Computed properties of Lu3Cu2AgO6 (C2/m)

Lu3Cu2AgO6 was modelled from LuCuO2 (R-3m; itself a constructed crystal) by replacing 33.3% of the Cu by Ag in an ordered pattern.

How was it computed?
The geometry is from HSE06 (our DFT code, 420 eV cutoff) under symmetry constraints. Values from r2SCAN (our DFT code), the machine-learned potential SevenNet-0 and r2SCAN+rVV10 (our DFT code) follow a separate relaxation.

Computing times, on virtual CPUs of a shared AMD EPYC server
Method | k-points | One run
HSE06 (our DFT code) | 5×5×5 | 90 s on 4 CPUs
r2SCAN (our DFT code) | 5×5×5 | 87 s on 1 CPU
r2SCAN+rVV10 (our DFT code) | 5×5×5 | 50 s on 1 CPU
TASK (VASP) | 5×5×5 | not given
DD-RSH-CAM (our DFT code) | 3×3×3 | 2.1 min on 1 CPU
HSE06+BSE (VASP) | 5×5×5 | not given
SevenNet-0 | n/a | under 1 s on 1 CPU
One run is the wall time to compute the 12-atom cell from scratch, at fixed geometry with those k-points, plus any analysis of its bands, orbitals and charges, which differs between methods. One run of DD-RSH-CAM (our DFT code) leaves out the run for its permittivity. The time of a method with +BSE in its name includes its semilocal bands and screening, but not the run whose gap it borrows.

Where are the atoms?
Monoclinic, C2/m (No. 12), with a = 5.969 Å, b = 10.312 Å, c = 6.198 Å, β = 108.5°
O 4i (0.117, 0, 0.843), 8j (0.396, 0.1680, 0.186)
Ag 2c (0, 0, 1/2)
Cu 4h (0, 0.3318, 1/2)
Lu 4g (0, 0.1680, 0), 2b (0, 1/2, 0)

Lu has 6 O at 2.18 to 2.28 Å.

What does the calculation predict?
Property | HSE06 | r2SCAN | SevenNet-0 | r2SCAN+rVV10
Band gap (eV) | 3.57 | 2.49 | n/a | 2.49
Formation energy (eV/atom) | −2.438 | −2.531 | −2.438 | −2.557
Volume per atom (Å³) | 15.07 | 14.86 | 15.04 | 14.70
Bulk modulus (GPa) | n/a | n/a | 113 | n/a
Harmonic-mean electron mass (m_e) | n/a | 0.627 | n/a | 0.626
Shear modulus (GPa) | n/a | n/a | 27 | n/a

In HSE06 the gap is direct in this ordered cell. The hybrid DD-RSH-CAM in our DFT code disagrees on the band gap, giving 4.51 eV.

What is known of its stability?
At 0 K, HSE06 finds no imaginary vibration at the zone centre. Its HSE06 energy of mixing from LuCuO2 and LuAgO2 in the R-3m structure is +14 meV/atom.